Relaxed structures: amorphous SiO2/HfO2 with an oxide layer of 75% Nb and 25% P

Each slab has the added oxide between SiO2 below and HfO2 above. Learned potentials melted, quenched and relaxed it. DFT then relaxed only its middle, for up to 12 steps.

A slab (Hf24Nb6O116P2Si24), relaxed in r2SCAN:
172
Lattice="10.5 0 0 0 10.5 0 0 0 30" pbc="T T F"
O 8.543 4.627 5.327
O 10.306 6.548 5.349
O 1.223 1.496 5.358
O 0.797 4.043 5.351
O 3.434 2.932 5.643
O 5.775 4.204 5.588
O 0.224 9.252 5.687
Si 10.056 5 5.832
Si 1.808 2.898 5.967
Si 1.114 0.074 6.139
Si 7.151 4.893 6.151
O 6.842 6.506 6.183
O 2.092 7.518 6.179
Si 0.482 7.724 6.231
O 2.669 10.062 6.193
Si 4.738 3.371 6.545
O 4.549 8.046 6.489
Si 3.081 8.616 6.827
Si 5.918 7.465 7.12
O 5.706 2.26 7.316
O 0.391 0.531 7.508
O 10.038 4.964 7.463
O 1.788 3.089 7.605
O 7.397 4.171 7.598
O 6.677 8.809 7.602
O 8.363 1.619 7.693
O 4.088 4.281 7.742
O 0.072 7.45 7.807
Si 7.131 2.637 8.082
Si 9.507 0.617 8.315
O 5.611 6.534 8.412
O 2.691 8.867 8.392
O 8.942 9.605 8.42
Si 2.647 4.184 8.477
O 1.87 5.605 8.467
Si 0.286 5.98 8.487
Si 7.537 9.067 8.948
O 6.553 2.548 9.612
O 8.074 7.739 9.724
O 9.918 1.104 9.826
O 6.771 10.126 9.893
O 2.777 3.746 9.994
O 10.225 5.643 9.978
Si 5.183 6.465 9.994
Si 3.024 8.796 9.977
O 3.879 7.426 10.197
O 8.632 3.576 10.273
O 4.988 4.887 10.369
O 3.796 10.184 10.404
O 1.851 1.12 10.95
O 0.554 3.291 10.917
Si 9.884 4.365 10.911
O 1.653 8.632 10.858
Si 0.378 1.692 10.982
Si 7.354 2.858 10.967
Si 3.873 3.979 11.144
O 6.221 7.005 11.106
Si 3.362 0.889 11.455
O 4.152 2.376 11.543
Si 6.987 10.421 11.469
Nb 8.027 7.496 11.629
O 7.501 1.421 11.716
O 9.916 7.427 11.805
O 8.064 9.318 12.014
O 6.925 3.878 12.162
Si 0.84 8.109 12.169
O 5.696 10.021 12.3
O 10.211 1.389 12.45
O 3.426 4.991 12.361
O 9.458 4.623 12.457
O 3.335 0.201 12.924
O 1.708 6.957 12.903
Si 7.969 4.687 13.14
O 7.682 6.27 13.139
O 4.188 7.685 13.095
O 0.403 9.358 13.143
Si 3.197 6.393 13.211
Nb 4.627 9.483 13.768
Nb 10.134 0.38 14.022
O 8.46 10.284 14.421
O 7.872 3.947 14.591
O 5.359 0.44 14.84
O 3.292 5.911 14.763
O 6.238 8.61 14.886
O 9.484 2.094 15.096
O 3.1 9.221 15.065
O 4.038 2.973 15.222
O 0.992 0.167 15.369
P 8.327 2.9 15.697
Nb 7.062 9.966 15.802
O 7.126 1.937 16.003
Nb 3.582 4.544 16.026
P 2.28 10.089 16.012
O 3.058 0.798 16.485
Hf 4.893 1.639 16.506
O 8.695 3.729 16.904
O 2.064 4.261 17.034
O 5.071 4.711 17.071
O 8.265 9.514 17.116
O 1.849 9.194 17.164
O 5.604 10.275 17.193
O 4.351 2.343 18.367
O 10.45 3.013 18.843
O 10.413 5.555 18.834
O 10.382 0.277 18.889
O 7.009 2.997 18.862
O 7.022 5.5 18.9
O 10.301 8.321 18.909
Hf 8.719 4.137 19.015
Hf 1.52 4.3 18.984
O 7.087 8.325 18.975
O 7.185 0.302 19.108
Hf 5.363 4.194 19.09
O 3.459 5.17 19.102
Hf 1.534 9.546 19.133
Hf 5.458 9.628 19.118
O 3.487 10.306 19.098
Nb 8.719 9.442 19.259
O 4.936 7.872 20.032
O 1.981 2.698 20.212
O 1.907 7.878 20.188
Hf 3.611 1.511 20.297
Hf 0.027 1.648 20.369
Hf 6.981 6.814 20.37
Hf 10.43 6.836 20.376
Hf 7.016 1.738 20.47
Hf 3.467 6.591 20.48
O 8.775 2.779 20.64
O 5.196 2.789 20.686
O 8.712 8.055 20.712
O 8.743 5.507 20.816
O 1.663 0.241 20.856
O 5.332 0.22 20.857
O 8.86 0.176 20.874
O 1.603 5.443 20.864
O 5.318 5.482 20.88
O 3.501 1.37 22.522
O 7.006 1.371 22.522
O 10.494 1.374 22.527
O 0.004 6.626 22.536
O 3.51 6.625 22.527
O 7.005 6.623 22.531
O 0.001 4.1 22.725
O 3.505 4.097 22.712
O 7.004 4.096 22.721
O -0.001 9.345 22.728
O 3.5 9.345 22.721
O 7.004 9.343 22.723
Hf 1.755 5.216 23.011
Hf 5.254 5.214 23.009
Hf 8.752 5.215 23.017
Hf 1.75 10.463 23.01
Hf 5.253 10.459 23.004
Hf 8.75 10.463 23.011
Hf 0 2.627 24.111
Hf 3.502 2.627 24.103
Hf 7.001 2.623 24.108
Hf 0.001 7.879 24.121
Hf 3.503 7.876 24.114
Hf 7.002 7.875 24.117
O 1.75 1.335 24.478
O 5.253 1.331 24.473
O 8.748 1.332 24.484
O 1.755 3.776 24.533
O 5.249 3.773 24.534
O 8.75 3.774 24.541
O 1.76 6.584 24.486
O 5.253 6.581 24.487
O 8.751 6.583 24.493
O 1.751 9.027 24.541
O 5.252 9.025 24.537
O 8.75 9.027 24.545

A slab (Hf24Nb6O116P2Si24), relaxed in r2SCAN:
172
Lattice="10.5 0 0 0 10.5 0 0 0 30" pbc="T T F"
O 4.267 8.167 5.331
O 5.078 5.465 5.385
O 4.216 2.88 5.46
O 3.462 0.288 5.574
O 9.48 2.924 5.771
O 6.843 3.628 5.824
O 1.594 2.156 5.854
Si 5.203 6.975 6.01
O 1.657 8.867 5.97
Si 3.172 1.799 6.13
Si 5.261 3.991 6.085
O 6.788 7.422 6.113
Si 3.259 9.254 6.082
O 10.28 0.239 6.207
O 8.656 5.58 6.294
O 9.494 8.159 6.343
Si 0.085 1.847 6.403
Si 8.335 3.964 6.398
Si 0.212 9.227 6.694
Si 8.275 7.118 6.774
O 4.516 6.729 7.45
O 3.427 1.845 7.742
O 4.916 3.97 7.697
O 3.715 9.208 7.652
O 0.013 2.103 8.004
O 8.313 3.641 7.979
O 0.502 9.185 8.312
O 8.092 7.309 8.395
Si 3.869 7.798 8.45
Si 4.4 2.756 8.67
Si 9.313 2.744 8.872
O 2.362 7.375 8.878
O 5.733 1.923 9.065
Si 1.09 8.185 9.444
O 8.287 1.606 9.501
O 10.375 7.172 9.803
O 4.747 7.687 9.774
Si 8.762 7.434 9.908
O 3.623 3.239 9.976
Si 6.808 1.323 10.069
O 10.053 3.537 10.07
O 8.577 8.934 10.554
O 6.18 10.392 10.577
O 1.609 9.012 10.749
O 8.188 6.319 10.93
Si 4.669 6.788 11.114
O 5.725 5.568 11.151
Si 3.244 2.563 11.403
O 3.198 6.208 11.44
O 1.621 2.441 11.465
Si 0.322 3.447 11.511
O 3.985 1.119 11.567
O 6.496 1.975 11.637
Si 5.459 0.541 11.931
O 0.914 4.911 11.922
Si 7.161 5.543 11.942
O 8.536 0.801 11.984
Si 8.776 9.71 11.999
O 7.628 4.034 12.239
O 5.143 7.926 12.155
Si 1.257 8.933 12.335
Si 8.135 2.417 12.51
Si 2.009 5.954 12.514
O 10.252 9.401 12.534
O 9.74 2.875 12.554
O 3.816 3.532 12.561
O 1.368 7.399 12.837
O 7.824 8.975 13.094
O 6.912 6.468 13.301
O 2.178 9.919 13.256
O 5.58 10.216 13.272
Nb 6.187 8.25 13.662
O 2.571 5.379 13.939
O 7.565 2.048 14.018
O 2.826 1.856 14.275
Si 1.874 0.566 14.363
O 0.259 0.889 14.443
Nb 3.422 3.728 14.436
O 4.335 7.945 14.524
O 5.028 4.109 15.207
P 7.679 2.11 15.547
O 6.606 8.182 15.762
O 1.898 0.009 15.931
O 1.54 7.805 15.941
O 8.618 0.998 16.025
O 8.113 3.53 15.969
O 0.004 5.376 16.045
O 2.417 3.79 16.11
Nb 3.469 7.847 16.093
O 6.316 1.978 16.234
Nb 0.064 0.537 16.333
O 8.748 7.131 16.33
O 0.278 2.353 16.832
P 7.318 7.347 16.808
Hf 6.249 4.011 16.865
O 3.937 6.269 16.923
Nb 0.115 7.136 16.936
O 6.672 5.979 17.004
O 10.011 9.292 16.965
Nb 0.878 4.143 17.123
O 4.141 9.139 17.18
O 1.338 5.96 18.004
O 7.356 8.034 18.24
O 4.817 3.96 18.416
O 7.374 3.638 18.621
O 10.227 0.685 18.65
O 10.135 3.986 18.715
O 10.108 7.584 18.744
O 2.432 0.695 18.812
O 2.278 3.868 18.773
Hf 3.426 5.716 18.807
O 7.764 0.599 18.881
O 4.941 0.736 18.872
O 2.758 7.702 19.024
Hf 9.114 9.456 18.956
Hf 3.687 9.556 19.105
Hf 3.724 2.324 19.236
Hf 8.975 2.349 19.158
O 5.212 6.058 19.846
Hf 1.094 0.63 20.345
Hf 6.365 0.609 20.286
Hf 6.349 4.19 20.251
Hf 1.067 7.482 20.32
Hf 6.582 7.529 20.311
O 5.301 9.159 20.26
Hf 0.902 4.201 20.399
O 0.005 9.356 20.421
O 10.399 2.335 20.625
O 5.21 2.491 20.599
O 2.512 5.722 20.705
O 10.494 5.888 20.736
O 7.822 9.22 20.679
O 2.486 2.316 20.823
O 7.733 2.378 20.785
O 7.582 5.813 20.777
O 2.497 9.498 20.813
O 1.334 0.592 22.428
O 6.584 0.589 22.429
O 1.334 4.09 22.43
O 6.581 4.091 22.43
O 1.334 7.591 22.428
O 6.584 7.587 22.428
O 3.861 0.591 22.63
O 9.114 0.588 22.628
O 3.862 4.094 22.629
O 9.112 4.085 22.63
O 3.863 7.591 22.627
O 9.112 7.588 22.626
Hf 2.751 2.342 22.913
Hf 8.001 2.337 22.914
Hf 2.75 5.843 22.914
Hf 8.001 5.838 22.913
Hf 2.751 9.34 22.913
Hf 8.002 9.339 22.913
Hf 0.09 0.586 24.016
Hf 5.337 0.589 24.016
Hf 0.087 4.085 24.016
Hf 5.336 4.091 24.017
Hf 0.087 7.587 24.015
Hf 5.339 7.589 24.015
O 1.385 2.338 24.386
O 4.191 2.343 24.441
O 6.632 2.338 24.385
O 9.444 2.336 24.441
O 1.385 5.841 24.387
O 4.194 5.843 24.44
O 6.636 5.842 24.388
O 9.445 5.837 24.438
O 1.385 9.338 24.386
O 4.193 9.339 24.44
O 6.634 9.342 24.385
O 9.444 9.337 24.44

A slab (Hf24Nb6O116P2Si24), relaxed in r2SCAN:
172
Lattice="10.5 0 0 0 10.5 0 0 0 30" pbc="T T F"
O 6.141 0.869 5.232
O 5.346 5.989 5.41
O 4.824 8.987 5.353
O 8.602 1.873 5.519
O 6.362 3.542 5.458
O 3.577 0.885 5.852
Si 7.016 2.098 5.859
Si 4.957 0.007 5.96
O 0.947 1.643 5.993
O 10.083 3.88 5.981
O 9.335 6.486 6.043
Si 5.143 7.518 6.02
O 1.465 5.712 6.086
Si 9.977 2.309 6.327
Si 5.979 4.816 6.388
Si 10.425 5.354 6.538
O 6.708 7.78 6.5
O 1.809 9.721 6.644
Si 2.174 0.802 6.673
Si 7.979 6.825 6.918
O 3.753 7.246 6.883
O 7.331 5.355 7.107
Si 2.366 6.455 7.237
O 6.782 2.084 7.471
O 5.356 10.391 7.557
O 5.014 4.557 7.669
O 1.222 7.476 7.782
O 9.706 1.882 7.874
Si 1.21 9.049 7.992
O 10.347 5.186 8.153
O 8.545 7.534 8.238
Si 6.513 0.741 8.328
O 2.41 1.189 8.269
O 10.334 9.829 8.267
O 7.905 10.429 8.347
O 2.702 5.34 8.364
Si 9.359 0.531 8.708
Si 4.13 4.897 8.985
O 2.197 9.324 9.242
Si 2.791 0.274 9.577
O 4.718 6.228 9.68
Si 10.223 5.107 9.751
Si 8.319 7.367 9.846
O 6.451 1.263 9.861
O 4.32 0.139 10.002
O 3.948 3.774 10.138
O 9.442 1.015 10.241
O 9.961 3.591 10.178
O 8.949 5.946 10.24
O 6.846 7.268 10.487
O 0.98 5.734 10.588
O 9.009 8.612 10.629
O 2.223 0.918 10.921
Si 5.386 0.849 10.994
Si 5.632 6.328 10.998
Si 9.686 2.343 11.121
O 5.87 4.798 11.528
O 2.351 7.652 11.502
Si 4.627 3.717 11.655
O 5.046 2.168 11.839
P 1.338 6.655 11.827
O 0.376 9.909 11.912
Si 9.814 8.747 12.023
O 5.796 10.188 12.046
O 0.456 2.118 12.099
Si 1.265 0.715 12.171
O 4.935 7.11 12.227
O 8.541 2.498 12.253
O 10.466 7.296 12.313
O 3.706 4.082 12.926
O 1.619 5.693 12.979
Nb 5.234 8.73 13.139
O 8.867 9.115 13.293
O 1.862 0.625 13.651
Si 8.999 2.701 13.804
O 9.552 4.189 14.094
O 6.762 8.287 14.248
O 3.933 9.099 14.164
Nb 2.458 4.602 14.363
O 10.069 1.615 14.602
P 8.063 9.031 14.624
O 7.677 2.453 14.678
Si 1.216 1.426 14.913
O 1.911 2.884 14.925
O 7.704 10.429 15.056
O 0.878 5.302 15.538
O 3.37 5.367 15.656
O 8.798 8.255 15.677
Nb 9.454 4.792 15.957
O 7.808 5.594 16.032
O 1.58 0.651 16.268
Nb 8.179 1.501 16.298
O 9.194 3.141 16.8
O 2.688 7.872 16.883
O 5.985 7.714 17.11
O 6.569 1.651 17.171
O 9.933 6.276 17.213
O 9.229 0.341 17.315
Hf 1.645 6.1 17.276
Hf 8.03 7.187 17.337
Nb 4.279 7.822 17.84
Hf 2.138 0.415 18.134
O 1.251 4.531 18.413
O 3.685 5.983 18.351
O 3.89 9.64 18.61
O 3.47 1.783 18.708
O 8.413 8.719 18.684
O 0.485 1.452 18.836
Hf 6.324 1.991 19.108
O 0.888 9.588 19.095
O 7.781 6.245 19.152
O 1.065 6.973 19.203
O 7.578 3.399 19.322
Nb 9.426 10.418 19.272
O 7.744 0.697 19.482
O 4.806 7.624 19.743
O 5.031 3.804 19.949
Hf 0.904 5.195 20.197
Hf 4.375 5.724 20.256
O 5.303 0.985 20.647
Hf 3.726 2.41 20.581
O 9.901 3.831 20.604
Hf 8.019 4.792 20.551
Hf 7.891 7.875 20.581
Hf 0.619 2.211 20.651
O 2.173 3.659 20.741
Hf 1.012 8.311 20.671
Hf 4.54 9.477 20.653
O 9.554 8.982 20.83
O 9.731 0.896 21.068
O 2.361 1.031 21.12
O 2.579 6.139 21.115
O 9.512 6.253 21.095
O 6.416 9.029 21.057
O 6.293 5.917 21.15
O 2.73 8.955 21.185
O 7.832 2.254 22.749
O 0.829 7.504 22.747
O 4.324 7.506 22.747
O 7.832 7.504 22.744
O 0.831 2.255 22.752
O 4.324 2.257 22.75
O 0.835 4.976 22.943
O 4.332 4.98 22.942
O 7.834 4.978 22.936
O 0.833 10.228 22.942
O 4.332 10.231 22.941
O 7.833 10.229 22.943
Hf 2.582 0.848 23.234
Hf 6.084 0.846 23.233
Hf 9.584 0.846 23.234
Hf 2.582 6.097 23.233
Hf 6.084 6.096 23.228
Hf 9.585 6.095 23.23
Hf 0.833 3.511 24.336
Hf 4.332 3.514 24.333
Hf 7.834 3.512 24.329
Hf 0.832 8.759 24.332
Hf 4.332 8.763 24.331
Hf 7.833 8.758 24.33
O 2.582 2.221 24.706
O 6.082 2.222 24.701
O 9.583 2.219 24.705
O 2.58 7.471 24.702
O 6.083 7.47 24.696
O 9.582 7.467 24.699
O 2.585 4.663 24.763
O 6.086 4.662 24.757
O 9.582 4.661 24.759
O 2.584 9.912 24.761
O 6.083 9.91 24.759
O 9.584 9.909 24.761

A slab (Hf24Nb6O116P2Si24), relaxed in r2SCAN:
172
Lattice="10.5 0 0 0 10.5 0 0 0 30" pbc="T T F"
O 1.266 4.502 5.259
O 9.204 5.132 5.436
O 0.423 7.21 5.367
O 2.024 1.841 5.584
O 6.231 4.824 5.624
O 7.524 7.031 5.692
O 1.295 9.807 5.652
Si 0.225 5.643 5.823
O 9.134 9.117 5.807
O 6.347 9.361 5.774
O 3.734 3.728 5.968
Si 7.704 5.474 6.03
Si 2.143 3.384 6.088
Si 0.193 8.676 6.092
O 3.873 10.435 6.176
Si 2.305 0.413 6.318
Si 7.675 8.526 6.254
Si 4.957 4.532 6.652
Si 5.14 9.681 6.849
O 4.251 5.845 7.291
O 0.579 5.734 7.417
O 1.551 3.405 7.63
O 7.866 5.01 7.579
O 4.654 8.32 7.588
O 0.396 8.59 7.684
O 2.048 0.667 7.901
O 5.615 3.677 7.869
O 7.579 8.41 7.88
O 5.914 10.472 8.051
O 7.849 2.363 8.318
Si 7.139 3.821 8.398
Si 4.088 7.032 8.378
Si 1.022 4.642 8.542
O 2.556 7.418 8.728
Si 7.001 9.549 8.874
Si 1.189 8.236 9.032
O 8.252 0.006 9.331
O 2.422 4.818 9.407
Si 1.973 0.586 9.49
O 5.057 6.544 9.627
Si 7.915 1.541 9.731
O 10.42 4.747 9.748
O 6.74 4.353 9.883
O 0.22 7.364 9.931
O 1.571 9.565 9.852
O 3.409 0.991 10.141
O 0.901 1.554 10.244
O 6.312 8.872 10.192
O 6.496 1.438 10.527
Si 5.656 5.355 10.607
O 8.851 2.384 10.735
Si 0.133 6.029 10.796
Si 2.644 4.702 11.017
O 4.254 4.807 11.276
O 1.548 5.796 11.599
Si 3.645 0.634 11.72
O 2.156 3.33 11.702
O 9.326 6.309 11.667
Si 5.671 9.036 11.678
O 4.151 9.593 11.679
Si 1.228 2.01 11.79
O 6.675 5.696 11.832
Si 6.367 1.195 12.138
Si 8.87 2.681 12.347
O 2.21 0.872 12.449
O 4.804 1.528 12.443
Si 8.131 5.686 12.543
O 6.607 10.117 12.46
O 5.612 7.73 12.627
O 10.401 2.235 12.681
O 7.508 1.999 12.909
O 8.685 4.202 12.857
O 7.922 6.637 13.856
Nb 6.189 7.356 14.407
O 9.037 1.14 14.876
O 4.839 8.671 15.014
O 5.658 5.865 15.272
O 5.623 3.075 15.637
O 4.822 0.607 15.817
O 3.143 2.592 15.768
O 1.089 5.009 15.879
O 7.01 8.338 15.984
O 9.271 9.338 15.986
P 9.121 0.419 16.135
P 4.602 2.066 16.138
O 8.176 4.377 16.173
Nb 5.355 9.166 16.749
Nb 2.236 3.95 16.866
Hf 6.162 4.663 16.943
Nb 9.782 4.798 16.857
O 10.345 0.759 17.016
O 7.804 0.573 17.058
O 3.822 4.962 17.15
O 9.974 6.808 17.179
O 0.311 3.22 17.286
O 4.393 7.757 17.382
Nb 8.565 8.201 17.37
O 4.64 2.237 17.671
O 7.245 6.358 17.656
O 6.823 3.367 18.444
O 6.861 8.713 18.43
O 4.906 10.21 18.432
O 9.447 9.4 18.542
O 2.264 2.717 18.57
O 1.792 5.247 18.631
Hf 0.48 1.536 18.72
O 9.483 4.847 18.74
Hf 7.3 1.453 18.833
Hf 3.626 6.444 18.785
O 2.023 0.176 18.882
O 5.431 5.294 18.996
O 9.103 2.082 19.149
Hf 3.731 1.311 19.215
O 2.084 7.763 19.152
Hf 0.276 6.634 19.31
O 8.784 7.221 19.408
Nb 6.772 6.758 19.51
O 4.979 7.635 19.899
O 5.605 1.54 19.968
Hf 5.675 9.516 20.3
Hf 5.76 3.634 20.416
Hf 9.161 3.741 20.442
Hf 2.099 4.054 20.388
Hf 1.802 9.371 20.407
O 7.501 0.066 20.518
O 0.488 2.82 20.498
Hf 8.97 9.033 20.488
O 3.76 2.912 20.599
O 0.195 0.1 20.739
O 3.469 5.579 20.734
O 7.297 5.362 20.769
O 0.251 8.042 20.791
O 3.728 10.329 20.827
O 7.462 2.806 20.936
O 0.299 5.36 20.866
O 7.147 8.12 20.947
O 2.035 4.274 22.494
O 5.538 4.265 22.497
O 9.034 4.269 22.494
O 2.03 9.52 22.493
O 5.536 9.516 22.499
O 9.026 9.519 22.497
O 2.035 1.544 22.695
O 5.535 1.54 22.702
O 9.033 1.544 22.698
O 2.033 6.796 22.679
O 5.532 6.79 22.687
O 9.03 6.793 22.683
Hf 0.282 0.429 22.983
Hf 3.783 0.429 22.989
Hf 7.284 0.427 22.99
Hf 0.281 5.679 22.972
Hf 3.781 5.677 22.977
Hf 7.282 5.674 22.977
Hf 2.035 3.015 24.079
Hf 5.537 3.012 24.084
Hf 9.037 3.015 24.082
Hf 2.031 8.26 24.073
Hf 5.533 8.257 24.077
Hf 9.031 8.258 24.076
O 0.284 4.304 24.445
O 3.782 4.303 24.449
O 0.278 9.549 24.448
O 0.286 1.863 24.51
O 3.784 1.863 24.516
O 7.286 1.861 24.518
O 7.287 4.302 24.452
O 0.283 7.108 24.499
O 3.779 7.108 24.503
O 7.282 7.106 24.504
O 3.778 9.548 24.451
O 7.28 9.546 24.457

A slab (Hf24Nb6O116P2Si24), relaxed in r2SCAN:
172
Lattice="10.5 0 0 0 10.5 0 0 0 30" pbc="T T F"
O 4.432 2.27 5.178
O 1.666 3.479 5.294
O 6.175 0.134 5.463
O 9.395 3.806 5.522
O 7.003 2.709 5.595
O 8.606 9.774 5.846
Si 5.783 1.675 5.905
Si 3.135 2.977 5.911
O 7.207 5.324 6.138
O 6.801 7.912 6.12
Si 0.353 3.848 6.246
Si 7.929 3.869 6.248
O 0.163 8.031 6.169
Si 7.053 9.508 6.289
O 0.58 0.2 6.403
O 3.737 4.37 6.476
O 2.503 6.864 6.622
Si 10.016 9.482 6.586
O 2.725 1.775 6.916
O 0.433 5.36 6.863
Si 6.63 6.561 7.024
Si 0.928 6.899 7.075
Si 3.577 5.791 7.221
O 5.041 6.431 7.313
Si 1.262 1.297 7.406
O 0.365 2.667 7.393
O 5.627 1.62 7.539
O 8.175 3.65 7.835
O 6.676 9.743 7.862
O 9.646 9.429 8.154
O 7.392 6.573 8.469
Si 6.426 0.661 8.597
O 0.65 7.372 8.631
O 2.892 5.455 8.653
O 1.536 0.612 8.834
O 7.923 1.244 8.86
Si 8.082 2.818 9.219
Si 10.229 8.527 9.37
O 5.518 0.281 9.857
O 9.53 3.023 9.916
Si 8.035 6.585 9.965
O 6.689 3.181 10.065
Si 2.959 4.893 10.139
O 8.921 7.936 10.12
O 3.938 3.575 10.21
O 9.146 5.434 10.345
Si 1.526 0.251 10.403
O 0.633 9.38 10.444
O 1.355 4.608 10.462
Si 10.236 4.274 10.695
O 3.066 0.098 10.856
O 6.682 6.477 10.865
Si 5.34 3.221 11.019
O 3.832 6.011 10.992
Si 4.629 0.348 11.192
O 0.94 1.396 11.407
Si 5.344 6.009 11.668
O 4.987 1.827 11.786
O 5.576 4.444 12.075
O 10.284 3.694 12.227
O 4.96 9.645 12.219
O 8.135 0.773 12.314
Si 0.558 2.34 12.658
O 9.534 6.94 12.71
O 5.256 7.049 12.895
Si 4.859 8.535 13.371
O 1.883 2.803 13.533
P 8.841 0.584 13.577
O 10.149 1.489 13.726
O 9.413 9.633 13.831
O 3.315 8.412 14.004
Nb 9.677 7.756 14.187
O 5.794 9.018 14.595
O 8.046 0.922 14.872
O 0.901 7.078 14.901
Si 1.927 3.223 15.095
O 8.258 7.101 15.222
O 0.563 4.017 15.474
O 3.178 4.138 15.585
Nb 2.496 7.761 15.594
O 1.384 9.511 15.68
O 4.354 6.878 15.767
O 1.747 1.843 15.969
O 8.507 4.302 15.982
Si 9.873 3.694 16.487
O 5.923 5.033 16.546
Hf 5.417 8.729 16.471
O 4.049 1.146 16.746
Nb 2.21 0.228 16.778
Hf 7.853 0.919 16.842
Hf 7.773 5.973 16.76
Nb 4.16 5.218 16.888
O 3.44 9.131 16.865
O 9.654 2.162 17.029
O 9.334 9.885 16.975
O 6.539 10.072 17.237
O 6.28 2.207 17.285
O 2.562 6.567 17.269
O 6.521 7.401 17.459
O 9.564 7.079 17.626
P 4.849 1.988 17.78
O 4.195 3.365 18.026
O 10.203 4.29 18
O 1.163 10.45 18.339
Nb 9.911 8.913 18.386
O 8.029 5.695 18.934
O 4.521 5.892 18.852
O 8.353 1.076 18.977
O 0.919 7.644 19.009
O 4.774 1.129 19.057
Hf 9.874 2.37 19.121
O 4.736 8.55 19.132
Nb 10.286 6.001 19.175
O 8.16 8.753 19.191
Hf 2.965 7.397 19.349
Hf 6.49 7.641 19.481
O 1.5 5.283 19.637
O 1.261 2.227 19.695
O 10.142 9.544 20.225
O 2.732 9.221 20.324
O 9.71 3.91 20.428
Hf 1.365 0.194 20.537
O 6.341 3.754 20.494
Hf 4.694 4.867 20.634
Hf 4.72 10.323 20.577
Hf 8.089 10.389 20.636
Hf 7.898 4.821 20.739
O 9.7 6.442 20.893
O 6.437 9.106 20.881
Hf 1.422 3.838 20.981
O 9.904 1.296 21.113
O 3.276 3.633 21.072
O 6.433 6.318 21.063
O 3.303 6.511 21.088
O 3.085 1.028 21.208
O 6.491 1.04 21.153
O 1.247 5.189 22.737
O 4.746 5.192 22.735
O 8.256 5.19 22.737
O 1.248 10.439 22.736
O 4.75 10.443 22.736
O 8.256 10.439 22.737
O 1.248 2.467 22.933
O 4.745 2.47 22.929
O 8.245 2.468 22.934
O 1.244 7.717 22.936
O 4.744 7.719 22.933
O 8.242 7.716 22.935
Hf 2.996 1.356 23.22
Hf 6.494 1.358 23.221
Hf 9.996 1.354 23.22
Hf 2.993 6.607 23.222
Hf 6.493 6.606 23.223
Hf 9.994 6.604 23.223
Hf 1.248 3.941 24.321
Hf 4.745 3.942 24.32
Hf 8.248 3.941 24.321
Hf 1.245 9.192 24.322
Hf 4.745 9.192 24.321
Hf 8.245 9.191 24.322
O 2.997 2.795 24.746
O 6.493 2.796 24.745
O 9.997 2.795 24.744
O 2.995 5.237 24.694
O 6.496 5.235 24.692
O 9.998 5.235 24.696
O 2.996 8.046 24.747
O 6.491 8.045 24.749
O 9.993 8.044 24.746
O 2.995 10.487 24.693
O 6.497 10.486 24.691
O 9.997 10.484 24.694
